Relaxed crystal structures

N2O5 (P63/mmc), relaxed in r2SCAN+D4:
{"group": "P6_3/mmc", "cell": {"a": 5.385, "c": 6.454}, "sites": [["N", "2b", 0, 0, 0.25], ["N", "2c", "1/3", "2/3", 0.25], ["O", "4f", "1/3", "2/3", 0.077], ["O", "6h", 0.8656, 0.7312, 0.25]]}

LiNO2 (Imm2), relaxed in r2SCAN+D4:
{"group": "Imm2", "cell": {"a": 3.141, "b": 5.051, "c": 5.014}, "sites": [["Li", "2a", 0, 0, 0.602], ["N", "2a", 0, 0, 0.1517], ["O", "4d", 0, 0.2077, 0.0145]]}

NOF (Pnma), relaxed in r2SCAN+D4:
{"group": "Pnma", "cell": {"a": 8.119, "b": 4.808, "c": 4.364}, "sites": [["N", "4c", 0.1868, 0.25, 0.2161], ["O", "4c", 0.0512, 0.25, 0.2386], ["F", "4c", 0.236, 0.25, 0.8323]]}

Li2(NO2)(NO3) (C2), relaxed in r2SCAN+D4:
{"group": "C2", "cell": {"a": 7.977, "b": 4.656, "c": 5.508, "beta": 115.53}, "sites": [["Li", "4c", 0.7332, 0.01, 0.2382], ["N", "2a", 0, 0.0137, 0], ["O", "2a", 0, 0.2829, 0], ["O", "4c", 0.136, 0.881, 0.0011], ["N", "2b", 0.5, 1.0353, 0.5], ["O", "4c", 0.6291, 0.1817, 0.4896]]}

Li3(NO2)(NO3)2 (P1), relaxed in r2SCAN+D4:
{"group": "P1", "cell": {"a": 4.665, "b": 4.676, "c": 7.703, "alpha": 100.09, "beta": 81.97, "gamma": 120.08}, "sites": [["Li", "1a", 0, 0, 0], ["Li", "1a", 0.6237, 0.4026, 0.3123], ["Li", "1a", 0.3786, 0.5918, 0.6822], ["N", "1a", 0.3163, 0.7073, 0.1617], ["O", "1a", 0.3119, 0.4379, 0.1627], ["O", "1a", 0.5868, 0.9728, 0.1613], ["O", "1a", 0.0506, 0.7102, 0.161], ["N", "1a", 0.6878, 0.2963, 0.8348], ["O", "1a", 0.6953, 0.5656, 0.829], ["O", "1a", 0.4175, 0.0307, 0.8309], ["O", "1a", 0.9522, 0.2946, 0.8439], ["N", "1a", -0.0527, 0.0986, 0.4968], ["O", "1a", 0.2363, 0.142, 0.4865], ["O", "1a", 0.722, 0.7994, 0.4902]]}

N3O5F (P1), relaxed in r2SCAN+D4:
{"group": "P1", "cell": {"a": 5.239, "b": 5.265, "c": 5.188, "alpha": 86.13, "beta": 60.5, "gamma": 76.78}, "sites": [["N", "1a", 0.201, 0.95, 0.908], ["N", "1a", 0.797, 0.0307, 0.1243], ["O", "1a", 0.3023, 0.1387, 0.8323], ["O", "1a", 0.6887, 0.8464, 0.2036], ["O", "1a", 0.3076, 0.7221, 0.8716], ["O", "1a", 0.6988, 0.26, 0.1544], ["F", "1a", -0.0056, 0.8992, 0.5278], ["N", "1a", 0.9476, -0.4058, 0.6242], ["O", "1a", 0.0455, 0.4648, 0.423]]}

NO2ClF2 (P1), relaxed in r2SCAN+D4:
{"group": "P1", "cell": {"a": 5.688, "b": 6.409, "c": 3.89, "alpha": 91.78, "beta": 132.16, "gamma": 103.93}, "sites": [["N", "1a", 0, 0, 0], ["F", "1a", 0.267, 0.1227, -0.0625], ["O", "1a", 0.8508, 0.1138, -0.0708], ["O", "1a", 1.0452, 0.8372, 0.0988], ["Cl", "1a", 0.4042, 0.4867, 0.0132], ["F", "1a", 0.5196, 0.7627, 0.0642]]}

NO2ClF2 (Pm), relaxed in r2SCAN+D4:
{"group": "Pm", "cell": {"a": 5.504, "b": 5.557, "c": 6.571, "beta": 99.05}, "sites": [["N", "1a", 0, 0, 0], ["N", "1b", 0.3651, 0.5, 0.1039], ["Cl", "1a", 0.3928, 0, 0.6013], ["Cl", "1b", 0.9557, 0.5, 0.6107], ["O", "1a", 0.874, 0, 0.1268], ["O", "1a", 0.9807, 0, 0.8203], ["O", "1b", 0.3552, 0.5, 0.2779], ["O", "1b", 0.4988, 0.5, 0.9846], ["F", "1a", 0.2751, 0, 0.0968], ["F", "1a", 0.6132, 0, 0.4601], ["F", "1b", 0.0779, 0.5, 0.978], ["F", "1b", 0.8633, 0.5, 0.3585]]}

NO2ClF2 (P1), relaxed in PBE+D3:
{"group": "P1", "cell": {"a": 5.306, "b": 6.865, "c": 5.973, "alpha": 82.4, "beta": 94.54, "gamma": 95.96}, "sites": [["N", "1a", 0, 0, 0], ["F", "1a", 0.3119, 1.1093, -0.0341], ["O", "1a", 0.8792, 0.1216, 1.0386], ["O", "1a", 1.0027, 0.8363, -0.027], ["N", "1a", 0.4744, 0.9328, 0.4529], ["F", "1a", 0.1819, 0.9481, 0.4528], ["O", "1a", 0.5888, 0.0502, 0.5581], ["O", "1a", 0.5154, 0.808, 0.347], ["Cl", "1a", 0.3913, 0.4253, 0.91], ["F", "1a", 0.4821, 0.6713, 0.8707], ["Cl", "1a", 0.0757, 0.4345, 0.5702], ["F", "1a", 0.8633, 0.4507, 0.3361]]}

NO2ClF2 (P-1), relaxed in r2SCAN+D4:
{"group": "P-1", "cell": {"a": 5.595, "b": 6.545, "c": 5.602, "alpha": 87.38, "beta": 100.58, "gamma": 104.88}, "sites": [["N", "2i", 0.7919, 0.9661, 0.7209], ["F", "2i", 0.0983, 0.0872, 0.7755], ["O", "2i", 0.6799, 0.0923, 0.7194], ["O", "2i", 0.7731, 0.7882, 0.6983], ["Cl", "2i", 0.2005, 0.4544, 0.7862], ["F", "2i", 0.2832, 0.7173, 0.7976]]}

NO2ClF2 (P1), relaxed in r2SCAN+D4:
{"group": "P1", "cell": {"a": 5.134, "b": 6.74, "c": 5.61, "alpha": 83.09, "beta": 92.62, "gamma": 94.05}, "sites": [["N", "1a", 0, 0, 0], ["F", "1a", 0.3041, 0.1016, 0.9669], ["O", "1a", 0.8685, 0.1236, 0.0392], ["O", "1a", 1.0022, 0.8329, 0.9749], ["N", "1a", 0.4786, 0.9397, 0.4446], ["F", "1a", 0.1839, 0.9554, 0.4631], ["O", "1a", 0.5971, 0.0614, 0.5445], ["O", "1a", 0.5206, 0.8099, 0.3343], ["Cl", "1a", 0.3955, 0.4356, 0.9013], ["F", "1a", 0.4891, 0.6774, 0.8542], ["Cl", "1a", 0.0523, 0.4447, 0.5506], ["F", "1a", 0.8299, 0.4603, 0.3186]]}

NO2ClF2 (P2/m), relaxed in r2SCAN+D4:
{"group": "P2/m", "cell": {"a": 4.089, "b": 3.745, "c": 5.998, "beta": 104.83}, "sites": [["N", "1a", 0, 0, 0], ["Cl", "1f", 0, 0.5, 0.5], ["O", "2m", 0.2355, 0, 0.1445], ["F", "2n", 0.221, 0.5, 0.8132]]}
